Relaxed point defects in Ag4TeSO4 (P213)

Each is one defect in a periodic cell, named by the atoms that it adds and removes. Nearby atoms may have rearranged, and its site needn't be the most stable one. Unless it was free, the lattice is the bulk crystal's, which may come from another functional.

P in place of one S atom (Ag32O32PS7Te8, charge -1), loosely relaxed in r2SCAN:
80
Lattice="8.7415 8.7415 0 8.7415 0 -8.7415 0 8.7415 -8.7415" pbc="T T T"
Ag 13.044 13.158 -17.311
O 15.099 15.55 -15.555
O 11.119 11.141 -15.108
O 12.817 13.05 -15.051
Ag 9.062 9.688 -14.858
P 12.005 12.014 -14.217
Ag 14.87 13.283 -13.967
Ag 7.845 6.906 -13.365
O 13.037 11.165 -13.419
Ag 13.163 8.91 -13.174
O 11.167 12.82 -13.183
Ag 8.907 13.052 -13.058
O 6.778 9.071 -12.964
Ag 12.275 14.87 -12.962
O 8.55 10.688 -12.735
Ag 10.525 8.531 -12.271
S 7.585 9.843 -11.981
Te 5.944 5.928 -11.552
Ag 13.291 12.256 -11.366
O 8.366 8.874 -11.161
O 6.726 10.672 -11.137
O 15.555 10.683 -11.145
O 10.653 6.352 -10.755
O 9.079 4.498 -10.701
O 10.666 15.083 -10.669
Ag 4.131 7.849 -10.576
Ag 12.858 7.86 -10.58
O 9.05 13.262 -10.643
Te 11.541 10.296 -10.296
S 9.833 5.499 -9.896
S 9.817 14.244 -9.826
Ag 6.913 4.14 -9.611
Ag 6.905 12.867 -9.605
O 8.841 6.305 -9.128
O 8.836 15.07 -9.066
Ag 5.224 10.531 -8.965
Ag 13.994 10.556 -9.034
O 10.68 4.765 -8.918
Ag 8.678 8.661 -8.804
O 10.639 13.479 -8.841
Ag 8.734 17.455 -8.755
Ag 13.007 13.152 -8.695
O 6.315 8.37 -8.622
O 15.082 8.427 -8.625
Ag 9.581 11.302 -8.527
Ag 9.67 2.629 -8.437
O 4.528 6.768 -8.42
O 13.291 6.826 -8.44
Ag 11.307 8.981 -7.873
Ag 2.641 9.092 -7.775
S 14.256 7.649 -7.66
S 5.509 7.578 -7.649
Te 7.182 2.789 -7.193
Te 7.168 11.524 -7.176
Ag 8.532 5.198 -6.956
Ag 8.463 13.966 -6.927
O 6.369 6.72 -6.835
O 4.759 8.532 -6.791
O 13.476 8.615 -6.832
O 4.041 4.254 -6.295
O 11.169 11.173 -6.329
Ag 8.968 9.601 -6.183
Te 10.288 7.177 -5.956
Te 1.527 7.189 -5.947
S 3.27 3.273 -5.478
Ag 6.236 4.528 -5.205
O 4.247 2.446 -4.713
Ag 7.851 6.901 -4.635
Ag 4.42 0.051 -4.468
O 2.444 4.038 -4.501
Ag 8.787 13.012 -4.318
Ag 3.543 6.235 -4.232
O 6.833 9.047 -4.202
O 8.631 10.643 -4.014
Ag 10.556 8.455 -3.501
S 7.655 9.825 -3.234
Te 5.922 5.911 -2.823
Ag 4.524 3.535 -2.508
O 8.422 8.861 -2.398
Te 2.805 1.533 -1.546

One O vacancy (Ag32O31S8Te8), relaxed in r2SCAN:
79
Lattice="-8.7415 -8.7415 0 0 8.7415 8.7415 -8.7415 0 -8.7415" pbc="T T T"
O -11.165 -1.946 -6.779
O -13.48 -4.525 -6.33
Ag -8.49 0.889 -6.189
S -14.31 -5.569 -5.569
Ag -11.388 -4.181 -5.21
O -13.266 -6.33 -4.739
Ag -9.619 -1.833 -4.603
O -15.072 -4.739 -4.525
O -10.668 0.345 -4.283
Ag -8.649 4.303 -4.299
Ag -13.951 -2.647 -4.181
O -8.855 1.924 -4.041
Ag -6.926 -0.229 -3.493
S -9.854 1.103 -3.285
Te -11.528 -2.786 -2.786
Ag -12.923 -5.21 -2.647
O -9.101 0.114 -2.456
O -10.687 -6.779 -2.424
O -10.703 1.955 -2.447
O -6.787 -2.447 -1.961
O -8.397 -4.283 -1.926
O -15.521 -2.424 -1.946
O -8.403 4.497 -1.92
Ag -13.345 -0.877 -1.833
Ag -4.6 -0.855 -1.812
Te -5.936 1.573 -1.563
S -7.638 -3.285 -1.112
S -7.636 5.481 -1.098
Ag -10.575 -4.603 -0.877
Ag -10.553 4.142 -0.855
O -8.627 -2.456 -0.359
Ag -3.497 1.816 -0.269
O -8.62 6.314 -0.34
Ag -12.234 1.816 -0.229
O -6.818 -4.041 -0.114
Ag -8.827 -0.085 -0.085
O -6.823 4.717 -0.104
Ag -4.468 4.437 0.03
Ag -4.438 -4.299 0.092
O -11.198 -0.359 0.114
O -2.428 -0.34 0.122
Ag -7.893 2.549 0.225
Ag -7.852 -6.189 0.251
O -13.024 -1.926 0.345
O -4.244 -1.92 0.339
Ag -6.193 0.225 0.849
Ag -14.931 0.251 0.889
S -12.027 -1.112 1.103
S -3.26 -1.098 1.105
Te -10.304 2.805 1.573
Te -1.548 2.822 1.555
Ag -8.971 -3.493 1.816
Ag -9.011 5.244 1.816
O -12.782 -0.114 1.924
O -4.025 -0.104 1.918
O -11.188 -1.961 1.955
O -6.333 2.408 2.408
O -4.689 4.21 2.426
Ag -8.516 0.849 2.549
Te -7.168 -1.563 2.805
Te -7.187 7.194 2.822
S -5.486 3.255 3.255
Ag -2.556 4.596 3.518
Ag -9.597 -1.812 4.142
O -4.531 2.426 4.052
O -6.315 4.052 4.21
Ag -4.305 0.03 4.274
Ag -13.041 0.092 4.303
Ag -8.712 4.274 4.437
O -10.662 0.339 4.497
Ag -5.223 6.186 4.596
O -8.846 1.918 4.717
Ag -6.925 -0.269 5.244
S -9.84 1.105 5.481
Te -2.805 5.936 5.936
Ag -4.146 3.518 6.186
O -9.082 0.122 6.314
Te -5.919 1.555 7.194
Ag -0.07 8.671 8.671
